Relaxed structures: Fm-3m Pt(111) on Cmcm ZrGe2(021)

9 cells of Pt(111) on 2 of ZrGe2(021), with [2-31] along [100]; the film is strained by +5.0% and +1.6% in the plane and −3.9% along its normal. The learned potential PET-MAD placed the film on the substrate, for up to three pairs of terminations. DFT then relaxed up to 6 Å on each side of the interface, with the rest of the substrate held and the rest of the film rigid, and the same atoms of each slab alone.

The interface (Ge32Pt54Zr16), relaxed in r2SCAN+rVV10:
102
Lattice="-7.62 0 0 1.905 -8.4493 0 0 0 38.4" pbc="T T F"
Ge -3.809 -3.385 6.717
Ge 0.001 -3.385 6.717
Ge -3.806 -7.29 7.034
Ge 0.004 -7.29 7.034
Zr -5.715 -1.574 7.86
Zr -1.905 -1.574 7.86
Zr -5.717 -5.183 8.039
Zr -1.907 -5.183 8.039
Ge -5.711 -8.003 8.615
Ge -1.901 -8.003 8.615
Ge -3.811 -3.15 9.189
Ge -0.001 -3.15 9.189
Ge -3.812 -5.571 10.005
Ge -0.002 -5.571 10.005
Ge -5.715 -0.462 10.465
Ge -1.905 -0.462 10.465
Zr -5.716 -3.252 11.215
Zr -1.906 -3.252 11.215
Zr -5.717 -6.968 11.453
Zr -1.907 -6.968 11.453
Ge -3.81 -1.297 12.141
Ge 0 -1.297 12.141
Ge -3.81 -4.735 12.532
Ge 0 -4.735 12.532
Ge -3.81 -7.138 13.438
Ge 0 -7.138 13.438
Ge -5.715 -2.126 13.83
Ge -1.905 -2.126 13.83
Zr -5.7 -4.918 14.546
Zr -1.897 -4.909 14.541
Zr -3.809 -0.169 14.811
Zr -0.013 -0.158 14.81
Ge -3.809 -2.959 15.512
Ge 0.022 -2.952 15.498
Ge -3.794 -6.404 15.922
Ge 0.027 -6.365 15.915
Ge -5.71 -0.415 16.808
Ge -1.92 -0.319 16.859
Ge -5.691 -3.804 17.239
Ge -1.881 -3.761 17.191
Zr -5.7 -6.616 17.914
Zr -1.849 -6.551 17.855
Zr -0.036 -1.841 18.216
Zr -3.797 -1.87 18.262
Ge -3.722 -4.696 18.805
Ge 0.014 -4.551 18.865
Ge -3.668 -8.161 19.191
Ge 0.011 -8.23 19.365
Pt 0.73 -6.02 20.642
Pt -1.808 -4.698 20.649
Pt -2.22 -1.956 20.584
Pt -7.559 -0.241 20.63
Pt -1.694 -7.386 20.74
Pt -4.251 -6.337 20.672
Pt 0.472 -2.982 20.732
Pt -4.464 -3.723 20.859
Pt -4.948 -1.222 20.869
Pt -4.317 -8.179 22.976
Pt 0.503 -7.295 22.98
Pt -2.321 -6.248 23.029
Pt -5.048 -5.351 23.025
Pt -0.118 -4.513 22.974
Pt -2.758 -3.438 22.971
Pt -0.686 -1.585 22.969
Pt -3.427 -0.694 23.007
Pt -5.638 -2.588 23.057
Pt -2.704 -7.889 25.176
Pt -5.45 -6.959 25.18
Pt -0.598 -6.037 25.184
Pt -3.349 -5.034 25.192
Pt -6.11 -4.147 25.205
Pt -1.198 -3.185 25.171
Pt -3.961 -2.267 25.193
Pt -6.708 -1.304 25.201
Pt -1.841 -0.392 25.183
Pt -1.072 -7.612 27.344
Pt -3.824 -6.673 27.344
Pt 1.044 -5.734 27.344
Pt -1.707 -4.795 27.344
Pt -4.459 -3.856 27.344
Pt 0.409 -2.917 27.344
Pt -2.342 -1.979 27.344
Pt -5.094 -1.04 27.344
Pt -0.226 -0.101 27.344
Pt -4.312 -8.258 29.502
Pt 0.556 -7.319 29.502
Pt -2.196 -6.38 29.502
Pt -4.947 -5.442 29.502
Pt -0.079 -4.503 29.502
Pt -2.831 -3.564 29.502
Pt -5.582 -2.625 29.502
Pt -0.714 -1.686 29.502
Pt -3.466 -0.748 29.502
Pt -2.685 -7.968 31.696
Pt -5.437 -7.029 31.696
Pt -0.568 -6.091 31.696
Pt -3.32 -5.152 31.696
Pt -6.072 -4.213 31.696
Pt -1.203 -3.274 31.696
Pt -3.955 -2.335 31.696
Pt -6.707 -1.397 31.696
Pt -1.838 -0.458 31.696

The strained slab of Fm-3m Pt(111) alone (Pt54), relaxed in r2SCAN+rVV10:
54
Lattice="-7.62 0 0 1.905 -8.4493 0 0 0 24" pbc="T T F"
Pt 1.7 -8.417 6.6
Pt -1.054 -7.475 6.6
Pt -3.804 -6.539 6.6
Pt 1.066 -5.601 6.6
Pt -1.687 -4.663 6.6
Pt -4.44 -3.722 6.6
Pt 0.429 -2.783 6.6
Pt -2.322 -1.846 6.601
Pt -5.073 -0.907 6.6
Pt -4.283 -8.132 8.794
Pt 0.585 -7.194 8.794
Pt -2.167 -6.254 8.795
Pt -4.918 -5.316 8.795
Pt -0.05 -4.377 8.793
Pt -2.801 -3.439 8.794
Pt -5.553 -2.499 8.794
Pt -0.684 -1.561 8.794
Pt -3.435 -0.622 8.793
Pt -2.649 -7.837 10.935
Pt -5.401 -6.898 10.935
Pt -0.532 -5.959 10.935
Pt -3.284 -5.02 10.935
Pt -6.036 -4.081 10.935
Pt -1.167 -3.142 10.935
Pt -3.918 -2.203 10.935
Pt -6.67 -1.265 10.935
Pt -1.802 -0.326 10.935
Pt -1.017 -7.55 13.082
Pt -3.768 -6.612 13.082
Pt 1.1 -5.673 13.082
Pt -1.652 -4.734 13.082
Pt -4.403 -3.795 13.082
Pt 0.465 -2.856 13.082
Pt -2.287 -1.917 13.082
Pt -5.038 -0.979 13.082
Pt -0.17 -0.04 13.082
Pt -4.256 -8.197 15.24
Pt 0.612 -7.258 15.24
Pt -2.14 -6.319 15.24
Pt -4.891 -5.38 15.24
Pt -0.023 -4.441 15.24
Pt -2.775 -3.503 15.24
Pt -5.527 -2.564 15.24
Pt -0.658 -1.625 15.24
Pt -3.41 -0.686 15.24
Pt -2.629 -7.907 17.434
Pt -5.381 -6.968 17.434
Pt -0.512 -6.029 17.434
Pt -3.264 -5.09 17.434
Pt -6.016 -4.152 17.434
Pt -1.147 -3.213 17.434
Pt -3.899 -2.274 17.434
Pt -6.651 -1.335 17.434
Pt -1.782 -0.396 17.434
